Relaxed crystal structures

Ti5Hg2C3 (R-3m), relaxed in PBEsol:
{"group": "R-3m", "cell": {"a": 3.081, "c": 49.157}, "sites": [["Ti", "3a", 0, 0, 0], ["Ti", "6c", 0, 0, 0.1895], ["Ti", "6c", 0, 0, 0.286], ["Hg", "6c", 0, 0, 0.0956], ["C", "3b", 0, 0, 0.5], ["C", "6c", 0, 0, 0.3594]]}

Tl2Hf5N3 (R-3m), relaxed in r2SCAN:
{"group": "R-3m", "cell": {"a": 3.229, "c": 52.597}, "sites": [["Tl", "6c", 0, 0, 0.0959], ["Hf", "3a", 0, 0, 0], ["Hf", "6c", 0, 0, 0.1903], ["Hf", "6c", 0, 0, 0.2842], ["N", "3b", 0, 0, 0.5], ["N", "6c", 0, 0, 0.3576]]}

Hf5Tl2C3 (R-3m), relaxed in r2SCAN:
{"group": "R-3m", "cell": {"a": 3.329, "c": 52.172}, "sites": [["Hf", "3a", 0, 0, 0], ["Hf", "6c", 0, 0, 0.1899], ["Hf", "6c", 0, 0, 0.2851], ["Tl", "6c", 0, 0, 0.096], ["C", "3b", 0, 0, 0.5], ["C", "6c", 0, 0, 0.3599]]}

Zr5Tl2C3 (R-3m), relaxed in r2SCAN:
{"group": "R-3m", "cell": {"a": 3.377, "c": 53.009}, "sites": [["Zr", "3a", 0, 0, 0], ["Zr", "6c", 0, 0, 0.1899], ["Zr", "6c", 0, 0, 0.2851], ["Tl", "6c", 0, 0, 0.096], ["C", "3b", 0, 0, 0.5], ["C", "6c", 0, 0, 0.3601]]}
